Relaxed structures from a DFT study of F on O's site in amorphous Ga-Zn oxide (Ga:Zn = 1:2)

They can include metastable forms and reference structures, such as a clean host or a free molecule. Learned potentials proposed many of the starting structures, and made any amorphous part.

A periodic cell (FGa24O83Zn48, charge +1), relaxed in r2SCAN:
156
Lattice="12.6149 0 0 0 12.6149 0 0 0 12.6149" pbc="T T T"
Ga 1.302 7.226 0.036
Zn 6.326 1.264 0.274
Zn 4.081 5.765 0.356
O 11.198 0.542 0.578
O 4.553 0.01 0.706
Zn 11.912 2.404 0.78
O 0.884 3.517 0.774
O 1.443 0.068 0.871
Zn 6.704 4.08 0.871
O 12.387 7.738 0.915
O 8.251 0.713 1.006
O 8.54 4.613 0.98
Zn 10.618 6.864 0.951
O 9.115 8.061 1.112
O 4.014 9.625 1.077
O 2.519 6.697 1.298
Ga 8.101 11.513 1.513
Zn 5.128 10.922 1.637
Ga 3.039 0.327 1.691
O 5.071 4.711 1.681
Zn 12.44 12.609 1.874
O 6.309 2.315 2.13
O 3.153 2.148 2.235
Zn 3.245 8.427 2.252
Ga 1.479 2.953 2.423
Ga 4.711 3.086 2.619
Ga 0.049 8.325 2.636
O 9.249 10.648 2.631
O 6.585 11.475 2.579
O 12.53 1.997 2.664
Zn 8.812 5.15 2.806
Ga 9.398 8.759 2.764
O 1.579 9.234 2.882
O 10.334 6.312 2.969
Zn 2.146 6.071 3.142
Zn 7.89 1.961 3.171
O 2.816 11.948 3.205
Zn 5.199 5.756 3.365
O 11.16 9.029 3.355
O 1.64 4.312 3.632
O 3.805 7.066 3.574
O 12.351 11.937 3.657
O 7.123 5.802 3.77
O 0.465 6.901 3.831
Zn 10.741 10.932 3.791
Zn 1.337 10.821 3.878
O 8.896 3.545 4.039
O 8.562 0.593 4.25
O 4.564 4.035 4.163
Zn 7.153 11.927 4.318
Zn 12.245 1.115 4.38
Ga 11.429 6.197 4.431
O 8.505 8.453 4.403
Zn 3.798 11.787 4.751
Ga 7.229 7.256 4.89
F 5.405 0.284 4.981
O 11.607 4.384 4.977
O 1.065 2.075 5.235
Ga 0.796 3.901 5.211
Zn 3.767 8.035 5.235
Ga 10.178 3.241 5.379
Zn 7.667 4.455 5.443
O 3.845 9.993 5.469
Zn 0.703 7.988 5.605
O 5.71 7.903 5.683
O 10.951 1.587 5.761
O 0.762 9.976 5.751
O 10.36 10.986 5.752
Zn 9.472 0.199 5.883
Ga 4.797 3.679 5.931
Zn 8.846 9.696 5.917
O 7.298 10.889 5.907
O 11.504 7.21 5.976
O 6.506 3.076 6.068
Zn 5.695 9.828 6.083
O 7.532 6.192 6.449
O 2.358 7.357 6.361
O 2.894 12.413 6.435
O 3.733 2.356 6.53
Ga 2.128 1.475 6.59
O 4.456 5.309 6.728
Ga 11.899 10.572 6.75
O 1.363 4.596 6.771
Zn 4.718 0.767 6.857
O 9.177 3.727 6.858
Zn 2.403 10.511 6.855
Ga 2.725 5.768 7.167
Zn 7.711 2.328 7.347
Zn 5.73 6.603 7.396
Zn 8.932 6.922 7.424
O 8.485 0.501 7.535
Zn 11.975 1.387 7.516
O 0.003 12.073 7.587
O 8.693 8.819 7.681
Zn 7.114 11.587 7.848
Zn 11.628 7.341 7.873
O 5.795 10.009 7.99
O 1.192 1.935 8.091
O 11.396 9.375 8.076
O 5.644 0.133 8.27
O 2.675 9.593 8.492
Zn 10.043 4.149 8.615
Zn 1.075 3.916 8.68
O 10.128 6.253 8.65
O 10.603 2.003 8.764
O 2.621 5.402 8.999
O 5.253 7.645 8.955
Zn 7.097 8.882 9.037
Ga 4.421 9.343 8.957
Ga 9.686 9.874 9.019
Ga 9.46 0.619 9.13
O 10.396 11.616 9.059
O 7.147 2.352 9.18
O 11.859 4.242 9.36
O 7.973 10.657 9.431
Ga 12.188 11.836 9.4
O 0.091 7.29 9.474
Ga 5.662 1.34 9.635
O 4.121 2.314 9.61
O 5.896 5.009 9.716
Zn 2.365 1.494 9.787
Zn 4.112 4.241 9.945
Zn 1.962 6.907 9.975
Zn 12.056 8.938 10.214
Zn 11.858 2.498 10.33
Ga 7.095 3.772 10.322
O 8.795 4.493 10.338
Zn 2.236 10.288 10.287
Zn 9.372 6.884 10.351
O 12.367 0.649 10.496
O 1.274 2.965 10.536
Zn 11.947 5.763 10.499
O 0.334 10.584 10.526
Zn 5.989 6.71 10.616
O 7.67 7.77 10.597
O 10.126 8.857 10.554
O 2.598 12.342 10.594
O 4.298 10.079 10.684
O 8.886 0.563 10.858
Zn 7.564 11.692 11.007
O 5.995 0.263 11.12
O 2.178 8.268 11.366
Zn 4.304 11.952 11.427
O 0.974 5.756 11.573
Zn 0.976 12.506 11.71
O 3.52 4.378 11.799
O 10.493 5.964 11.839
O 6.687 2.996 11.935
Ga 1.756 4.081 11.882
Ga 9.496 4.392 12.049
Zn 4.145 8.689 12.029
O 10.484 2.815 12.088
Zn 8.525 8.896 12.054
O 5.144 7.12 12.23
Ga 9.645 1.066 12.419
O 7.783 10.599 12.569

A periodic cell (FGa24O83Zn48, charge +1), relaxed in HSE06:
156
Lattice="12.6149 0 0 0 12.6149 0 0 0 12.6149" pbc="T T T"
Ga 1.298 7.214 0.039
Zn 6.337 1.259 0.265
Zn 4.079 5.757 0.352
O 11.177 0.551 0.591
O 4.551 0.002 0.708
Zn 11.883 2.416 0.802
O 0.875 3.506 0.768
O 1.447 0.065 0.866
Zn 6.705 4.064 0.883
O 12.386 7.732 0.913
O 8.235 0.69 0.968
O 8.535 4.621 0.985
Zn 10.615 6.862 0.96
O 9.109 8.057 1.127
O 4.042 9.599 1.092
O 2.511 6.69 1.299
Ga 8.105 11.511 1.507
Zn 5.139 10.923 1.621
Ga 3.038 0.326 1.687
O 5.064 4.701 1.681
Zn 12.442 0.002 1.858
O 3.15 2.146 2.232
O 6.308 2.321 2.154
Zn 3.231 8.421 2.252
Ga 1.477 2.952 2.411
Ga 4.703 3.086 2.619
Ga 0.041 8.315 2.63
O 9.273 10.66 2.613
O 6.604 11.427 2.581
O 12.533 2 2.664
Zn 8.808 5.162 2.811
Ga 9.389 8.782 2.759
O 1.563 9.231 2.869
O 10.357 6.284 2.971
Zn 2.143 6.068 3.143
Zn 7.856 2.007 3.25
O 2.817 11.944 3.196
O 11.154 9.016 3.347
Zn 5.199 5.75 3.357
O 1.635 4.304 3.623
O 3.803 7.062 3.573
O 12.349 11.94 3.641
O 7.12 5.822 3.765
O 0.465 6.904 3.83
Zn 10.758 10.915 3.794
Zn 1.33 10.821 3.855
O 8.9 3.569 4.068
O 4.567 4.029 4.163
O 8.542 0.604 4.264
Zn 7.152 11.922 4.311
Zn 12.25 1.115 4.374
Ga 11.441 6.192 4.435
O 8.502 8.466 4.395
Zn 3.79 11.788 4.744
Ga 7.231 7.267 4.879
F 5.398 0.281 4.962
O 11.617 4.383 4.985
O 1.065 2.073 5.239
Ga 0.802 3.895 5.203
Zn 3.771 8.034 5.23
Ga 10.189 3.251 5.394
Zn 7.684 4.47 5.474
O 3.85 9.995 5.461
Zn 0.707 7.986 5.607
O 5.716 7.906 5.676
O 10.368 10.987 5.75
O 10.953 1.593 5.752
O 0.757 9.977 5.752
Zn 9.476 0.204 5.88
Ga 4.803 3.681 5.928
Zn 8.844 9.705 5.917
O 7.295 10.889 5.905
O 11.519 7.191 5.984
O 6.513 3.089 6.068
Zn 5.694 9.824 6.099
O 7.543 6.212 6.439
O 2.364 7.347 6.357
O 2.895 12.423 6.427
O 3.739 2.361 6.527
Ga 2.137 1.486 6.586
O 4.457 5.305 6.729
Zn 4.711 0.76 6.839
O 1.376 4.586 6.758
Zn 2.408 10.509 6.84
Ga 11.9 10.57 6.755
O 9.187 3.729 6.869
Ga 2.726 5.761 7.164
Zn 7.708 2.33 7.358
Zn 5.725 6.613 7.372
Zn 8.936 6.939 7.422
O 8.501 0.511 7.537
Zn 11.983 1.38 7.508
O 0 12.066 7.595
O 8.697 8.829 7.683
Zn 7.121 11.595 7.843
Zn 11.619 7.345 7.888
O 5.789 10.031 7.999
O 1.199 1.933 8.083
O 11.394 9.376 8.075
O 5.67 0.167 8.244
O 2.694 9.597 8.48
Zn 10.038 4.156 8.634
Zn 1.073 3.915 8.672
O 10.115 6.261 8.658
O 10.619 1.991 8.762
O 5.287 7.662 8.938
O 2.614 5.403 8.992
Zn 7.103 8.902 9.041
Ga 4.429 9.343 8.959
Ga 9.689 9.877 9.023
Ga 9.476 0.613 9.125
O 10.404 11.611 9.06
O 7.137 2.367 9.185
O 11.859 4.241 9.359
O 7.983 10.668 9.425
Ga 12.189 11.836 9.404
O 0.076 7.292 9.492
Ga 5.664 1.341 9.629
O 4.123 2.306 9.613
O 5.89 5.004 9.747
Zn 2.367 1.495 9.787
Zn 4.11 4.231 9.96
Zn 1.94 6.893 9.982
Zn 12.051 8.944 10.231
Zn 11.865 2.488 10.321
Ga 7.089 3.77 10.335
Zn 2.244 10.294 10.263
O 8.787 4.483 10.352
Zn 9.38 6.903 10.361
O 12.371 0.64 10.503
O 1.27 2.963 10.531
Zn 11.94 5.755 10.507
O 0.343 10.585 10.521
Zn 5.997 6.721 10.608
O 7.675 7.779 10.602
O 10.126 8.868 10.556
O 2.601 12.34 10.591
O 4.292 10.068 10.683
O 8.9 0.565 10.845
Zn 7.577 11.699 11.008
O 5.992 0.259 11.105
O 2.167 8.253 11.373
Zn 4.308 11.949 11.421
O 0.964 5.747 11.582
Zn 0.982 12.475 11.705
O 3.498 4.371 11.804
O 10.483 5.963 11.843
O 6.68 2.993 11.942
Ga 1.741 4.072 11.881
Zn 4.125 8.683 12.037
O 10.467 2.82 12.103
Ga 9.487 4.396 12.057
Zn 8.502 8.891 12.073
O 5.125 7.111 12.21
Ga 9.639 1.068 12.413
O 7.776 10.598 12.568

A periodic cell (Ga24O84Zn48), relaxed in r2SCAN:
156
Lattice="12.6149 0 0 0 12.6149 0 0 0 12.6149" pbc="T T T"
Ga 1.312 7.215 0.073
Zn 6.313 1.214 0.222
Zn 4.095 5.734 0.397
O 4.612 0.041 0.688
O 11.188 0.541 0.655
Zn 11.908 2.393 0.846
O 0.89 3.498 0.823
O 1.469 0.135 0.915
Zn 6.695 4.027 0.922
O 8.207 0.659 0.989
O 8.53 4.6 0.994
Zn 10.637 6.838 0.984
O 12.403 7.733 0.959
O 9.136 8.045 1.117
O 4.035 9.609 1.072
O 2.531 6.679 1.327
Ga 8.096 11.449 1.509
Ga 3.094 0.348 1.698
O 5.052 4.661 1.73
Zn 4.973 10.973 1.858
Zn 12.461 12.602 1.92
O 6.347 2.33 2.156
O 3.171 2.13 2.329
Zn 3.257 8.434 2.257
Ga 1.494 2.946 2.476
O 9.393 10.674 2.542
O 6.643 11.218 2.599
O 12.55 1.986 2.73
Ga 4.753 3.029 2.732
Ga 0.074 8.335 2.679
Ga 9.415 8.806 2.742
Zn 8.808 5.12 2.822
O 1.607 9.226 2.941
O 10.368 6.228 2.958
O 3.112 11.736 3.059
Zn 7.883 1.904 3.197
Zn 2.162 6.075 3.175
Zn 5.199 5.757 3.369
O 11.167 8.986 3.4
O 3.819 7.073 3.597
O 1.67 4.315 3.675
O 12.48 11.899 3.693
O 7.128 5.798 3.768
Zn 10.83 10.917 3.802
O 0.474 6.886 3.861
Zn 1.539 10.841 3.962
O 8.882 3.526 4.086
O 8.62 0.534 4.207
O 4.614 4.048 4.232
Zn 7.012 12.046 4.295
Ga 11.437 6.169 4.436
O 8.514 8.471 4.373
Zn 12.35 1.065 4.456
O 5.439 0.512 4.637
Zn 3.957 11.977 4.772
Ga 7.242 7.271 4.864
O 11.624 4.364 4.998
Zn 3.768 8.092 5.233
O 1.103 2.107 5.309
Ga 0.818 3.909 5.258
Ga 10.207 3.207 5.384
O 3.84 10.037 5.423
Zn 7.654 4.429 5.455
Zn 0.69 7.968 5.629
O 5.739 7.949 5.671
O 10.979 1.557 5.775
O 0.743 9.92 5.771
O 10.385 10.972 5.752
Zn 9.469 0.17 5.866
Zn 8.819 9.73 5.889
O 7.305 10.941 5.895
Ga 4.758 3.746 6.013
O 11.481 7.162 5.995
Zn 5.68 9.911 6.042
O 2.546 12.329 6.095
O 6.481 3.07 6.19
Zn 5.386 1.122 6.394
O 7.543 6.189 6.423
O 2.371 7.375 6.374
Ga 2.247 1.425 6.6
O 3.819 2.331 6.612
O 1.365 4.629 6.817
O 4.454 5.371 6.781
Zn 2.414 10.536 6.827
Ga 11.914 10.547 6.768
O 9.215 3.728 6.871
Ga 2.717 5.811 7.223
Zn 5.747 6.697 7.345
Zn 7.835 2.373 7.425
Zn 8.963 6.923 7.385
O 8.524 0.506 7.546
Zn 12.042 1.359 7.518
O 12.604 12.04 7.644
O 8.687 8.81 7.652
Zn 7.074 11.615 7.834
Zn 11.636 7.308 7.888
O 5.604 0.24 8.017
O 5.782 10.02 7.973
O 1.265 1.897 8.1
O 11.389 9.342 8.088
O 2.675 9.63 8.477
Zn 10.072 4.141 8.64
O 10.116 6.229 8.649
Zn 1.099 3.875 8.7
O 10.652 1.976 8.771
Ga 4.414 9.347 8.941
O 2.627 5.39 9.043
O 5.256 7.649 8.951
Zn 7.092 8.889 9.016
Ga 9.678 9.85 9.005
Ga 9.502 0.593 9.142
O 10.403 11.579 9.121
O 7.125 2.33 9.191
O 11.88 4.226 9.386
O 7.969 10.661 9.39
Ga 5.609 1.293 9.499
O 0.096 7.259 9.49
Ga 12.194 11.807 9.452
O 4.112 2.306 9.676
Zn 2.378 1.467 9.793
O 5.9 4.973 9.779
Zn 4.12 4.223 9.996
Zn 1.962 6.875 10.03
Zn 12.052 8.916 10.208
Zn 9.359 6.852 10.348
Zn 2.24 10.269 10.3
Zn 11.862 2.474 10.362
Ga 7.088 3.718 10.362
O 8.797 4.446 10.356
Zn 11.947 5.744 10.531
O 10.121 8.824 10.539
O 12.356 0.619 10.557
O 1.269 2.934 10.573
Zn 5.999 6.699 10.611
O 7.669 7.763 10.578
O 0.341 10.543 10.556
O 2.604 12.32 10.627
O 4.294 10.05 10.681
O 8.908 0.577 10.864
O 5.982 0.218 10.989
Zn 7.584 11.695 10.983
O 2.182 8.246 11.392
Zn 4.328 11.914 11.444
O 0.963 5.737 11.62
O 3.505 4.36 11.838
Zn 1.013 12.537 11.753
Ga 1.745 4.057 11.92
O 10.484 5.949 11.855
O 6.707 2.952 11.977
Zn 4.181 8.675 12.046
Zn 8.571 8.877 12.041
O 10.492 2.797 12.131
Ga 9.493 4.368 12.073
O 5.139 7.079 12.226
Ga 9.641 1.035 12.455
O 7.88 10.593 12.513

A periodic cell (FGa24O83Zn48, charge -1), relaxed in r2SCAN:
156
Lattice="12.6149 0 0 0 12.6149 0 0 0 12.6149" pbc="T T T"
O 7.832 10.697 0.017
Ga 1.286 7.239 0.086
Zn 6.242 1.261 0.249
Zn 4.045 5.778 0.364
O 4.614 0.066 0.667
O 11.174 0.535 0.679
O 0.883 3.477 0.8
Zn 11.887 2.396 0.857
Zn 6.708 4.059 0.929
O 1.512 0.136 0.956
O 8.54 4.607 1.005
Zn 10.632 6.891 1.014
O 12.402 7.785 0.987
O 8.223 0.76 1.105
O 3.946 9.666 1.107
O 9.143 8.109 1.154
O 2.508 6.704 1.332
Ga 3.143 0.386 1.735
O 5.075 4.771 1.689
Ga 8.047 11.542 1.654
Zn 4.98 10.942 1.893
Zn 12.479 12.588 1.922
O 6.265 2.365 2.176
O 3.175 2.194 2.323
Zn 3.256 8.464 2.34
Ga 1.471 2.946 2.467
O 12.53 1.982 2.72
Ga 4.714 3.196 2.704
Ga 0.094 8.4 2.709
O 9.313 10.706 2.675
O 6.541 11.479 2.697
Ga 9.361 8.824 2.812
Zn 8.83 5.096 2.855
O 10.396 6.202 2.943
O 1.601 9.333 2.984
Zn 7.903 1.911 3.113
F 6.232 7.894 3.09
O 3.228 11.838 3.146
Zn 2.124 6.066 3.182
Zn 5.271 5.965 3.251
O 11.15 9 3.391
O 3.703 7.069 3.645
O 1.591 4.317 3.664
O 12.487 11.9 3.701
Zn 10.855 10.89 3.848
O 7.184 5.625 3.855
O 0.464 6.929 3.873
O 8.932 3.445 4.028
Zn 1.622 10.938 4.065
O 4.563 4.2 4.205
O 8.304 0.578 4.359
Zn 12.287 1.063 4.444
Ga 11.423 6.202 4.448
O 8.617 8.375 4.48
Zn 6.654 12.192 4.511
Ga 7.118 7.321 4.698
Zn 4.139 11.983 4.85
O 11.585 4.386 5.045
O 1.025 2.11 5.307
Ga 0.772 3.916 5.264
Zn 3.781 8.078 5.269
Ga 10.173 3.194 5.389
Zn 7.605 4.422 5.42
O 3.816 10.03 5.436
Zn 0.709 7.962 5.667
O 10.915 1.522 5.766
O 5.71 7.94 5.778
O 0.711 9.909 5.829
O 10.371 10.975 5.785
Zn 9.374 0.125 5.854
Zn 8.803 9.699 5.92
O 7.311 10.919 5.934
Ga 4.738 3.734 5.952
O 11.511 7.17 6.017
O 2.465 12.286 5.95
Zn 5.365 1.002 6.133
O 6.439 2.969 6.065
Zn 5.673 9.894 6.082
O 3.819 2.228 6.374
O 7.477 6.181 6.405
O 2.381 7.373 6.433
Ga 2.216 1.385 6.526
O 1.381 4.607 6.815
Zn 2.405 10.522 6.82
Ga 11.891 10.552 6.814
O 9.161 3.709 6.866
O 4.457 5.275 6.891
Ga 2.725 5.795 7.244
Zn 7.758 2.332 7.37
Zn 5.756 6.669 7.352
Zn 8.837 6.93 7.392
Zn 12.013 1.35 7.503
O 8.514 0.502 7.585
O 8.656 8.831 7.727
O 12.579 12.046 7.691
Zn 7.038 11.643 7.849
O 5.615 0.339 7.905
Zn 11.545 7.341 7.907
O 5.734 10.079 8.02
O 1.273 1.884 8.052
O 11.342 9.369 8.139
O 2.649 9.656 8.494
Zn 10.01 4.176 8.631
Zn 1.058 3.884 8.678
O 10.027 6.273 8.666
O 10.649 1.975 8.783
O 5.255 7.668 8.96
Zn 7.056 8.93 9.045
Ga 4.383 9.347 8.965
O 2.587 5.412 9.068
Ga 9.637 9.889 9.061
Ga 9.47 0.621 9.179
O 7.102 2.374 9.165
O 10.378 11.61 9.205
Ga 5.579 1.331 9.421
O 11.835 4.256 9.366
O 0.038 7.282 9.502
O 7.929 10.705 9.45
Ga 12.171 11.844 9.504
O 4.085 2.357 9.59
Zn 2.362 1.499 9.746
O 5.894 5 9.84
Zn 4.102 4.263 9.988
Zn 1.909 6.907 10.026
Zn 12.026 8.947 10.231
Zn 2.212 10.309 10.306
Zn 11.831 2.503 10.358
Ga 7.078 3.723 10.378
O 8.792 4.429 10.372
Zn 9.347 6.947 10.383
O 1.246 2.97 10.533
Zn 11.911 5.76 10.533
O 12.363 0.658 10.601
Zn 5.991 6.743 10.629
O 7.644 7.833 10.65
O 10.098 8.882 10.604
O 0.324 10.57 10.588
O 2.591 12.37 10.611
O 4.25 10.08 10.7
O 5.945 0.27 10.936
O 8.875 0.625 10.914
Zn 7.543 11.741 11.043
O 2.136 8.268 11.392
Zn 4.315 11.954 11.428
O 0.924 5.754 11.635
O 3.483 4.359 11.841
Zn 1.047 12.612 11.784
Ga 1.719 4.076 11.9
O 10.463 5.993 11.871
O 6.692 2.961 11.997
O 10.492 2.817 12.146
Ga 9.495 4.399 12.081
Zn 4.113 8.725 12.087
Zn 8.509 8.959 12.124
O 5.072 7.133 12.205
Ga 9.625 1.064 12.501

A periodic cell (FGa24O83Zn48, charge -1), relaxed in HSE06:
156
Lattice="12.6149 0 0 0 12.6149 0 0 0 12.6149" pbc="T T T"
O 7.834 10.698 0.013
Ga 1.281 7.226 0.087
Zn 6.25 1.257 0.247
Zn 4.043 5.774 0.363
O 4.604 0.07 0.666
O 11.154 0.546 0.695
O 0.874 3.473 0.796
O 1.511 0.141 0.946
Zn 11.864 2.408 0.876
Zn 6.71 4.05 0.933
O 8.537 4.614 1.008
Zn 10.628 6.89 1.021
O 12.401 7.779 0.983
O 8.214 0.751 1.084
O 3.965 9.652 1.116
O 9.137 8.105 1.168
O 2.498 6.696 1.332
Ga 8.048 11.542 1.646
Ga 3.135 0.398 1.726
O 5.074 4.768 1.689
Zn 4.97 10.96 1.888
Zn 12.481 12.6 1.91
O 6.266 2.372 2.188
O 3.171 2.202 2.314
Zn 3.242 8.46 2.334
Ga 1.469 2.954 2.458
O 12.537 1.988 2.72
Ga 4.712 3.198 2.7
Ga 0.085 8.393 2.701
O 9.313 10.708 2.667
O 6.547 11.469 2.685
Ga 9.353 8.834 2.814
Zn 8.83 5.099 2.859
O 10.408 6.188 2.951
O 1.585 9.328 2.969
Zn 7.894 1.927 3.143
F 6.242 7.889 3.089
O 3.218 11.848 3.132
Zn 2.12 6.068 3.184
Zn 5.273 5.959 3.251
O 11.145 8.998 3.377
O 3.704 7.066 3.64
O 1.588 4.314 3.661
O 12.479 11.905 3.687
Zn 10.858 10.882 3.846
O 7.186 5.63 3.865
O 0.459 6.933 3.87
O 8.938 3.455 4.044
Zn 1.609 10.938 4.035
O 4.566 4.19 4.203
O 8.314 0.581 4.361
Zn 12.291 1.067 4.437
Ga 11.432 6.197 4.452
O 8.614 8.38 4.479
Zn 6.678 12.171 4.498
Ga 7.123 7.323 4.698
Zn 4.121 11.981 4.84
O 11.592 4.385 5.047
O 1.025 2.109 5.312
Ga 0.776 3.91 5.259
Zn 3.788 8.068 5.267
Ga 10.179 3.2 5.398
Zn 7.613 4.429 5.432
O 3.821 10.024 5.426
Zn 0.71 7.96 5.665
O 10.92 1.53 5.759
O 5.715 7.934 5.774
O 0.703 9.908 5.83
O 10.377 10.977 5.783
Zn 9.382 0.133 5.858
Ga 4.742 3.732 5.947
Zn 8.806 9.703 5.923
O 7.309 10.912 5.936
O 11.521 7.154 6.024
O 2.467 12.292 5.96
Zn 5.358 1.002 6.148
O 6.442 2.979 6.071
Zn 5.669 9.884 6.095
O 3.816 2.236 6.371
O 7.483 6.188 6.409
O 2.383 7.359 6.427
Ga 2.221 1.388 6.522
O 1.384 4.601 6.805
Zn 2.409 10.514 6.801
Ga 11.891 10.552 6.816
O 9.171 3.71 6.873
O 4.451 5.269 6.884
Ga 2.723 5.785 7.24
Zn 5.752 6.66 7.342
Zn 7.757 2.341 7.38
Zn 8.843 6.938 7.391
Zn 12.019 1.345 7.497
O 8.522 0.512 7.588
O 8.664 8.834 7.733
O 12.57 12.042 7.697
Zn 7.042 11.646 7.842
O 5.629 0.349 7.916
Zn 11.538 7.348 7.918
O 1.28 1.882 8.047
O 5.733 10.089 8.027
O 11.342 9.373 8.138
O 2.669 9.654 8.48
Zn 10.009 4.187 8.643
Zn 1.057 3.883 8.675
O 10.021 6.279 8.673
O 10.662 1.962 8.782
O 5.284 7.682 8.95
Zn 7.063 8.941 9.047
Ga 4.394 9.347 8.967
O 2.583 5.412 9.061
Ga 9.639 9.889 9.066
Ga 9.481 0.616 9.174
O 7.098 2.385 9.172
O 10.381 11.605 9.203
Ga 5.59 1.333 9.43
O 11.835 4.252 9.367
O 7.938 10.71 9.444
O 0.027 7.285 9.515
Ga 12.166 11.845 9.506
O 4.095 2.353 9.598
Zn 2.37 1.505 9.74
O 5.891 5.001 9.861
Zn 4.103 4.258 10.002
Zn 1.892 6.897 10.03
Zn 12.025 8.955 10.242
Zn 2.222 10.329 10.271
Zn 11.837 2.493 10.35
Ga 7.074 3.726 10.385
O 8.787 4.422 10.382
Zn 9.355 6.963 10.391
O 1.245 2.964 10.533
Zn 11.906 5.754 10.537
O 12.358 0.648 10.611
Zn 5.996 6.755 10.627
O 10.101 8.89 10.605
O 0.336 10.575 10.578
O 2.597 12.373 10.606
O 7.65 7.839 10.658
O 4.245 10.075 10.696
O 5.951 0.267 10.938
O 8.89 0.623 10.906
Zn 7.559 11.744 11.039
O 2.125 8.252 11.4
Zn 4.321 11.952 11.423
O 0.916 5.745 11.64
O 3.465 4.357 11.846
Zn 1.053 12.585 11.774
Ga 1.707 4.069 11.898
O 10.455 5.99 11.873
O 6.683 2.964 11.997
Ga 9.488 4.401 12.085
Zn 4.089 8.724 12.091
Zn 8.491 8.953 12.143
O 10.477 2.822 12.161
O 5.05 7.13 12.186
Ga 9.62 1.068 12.497
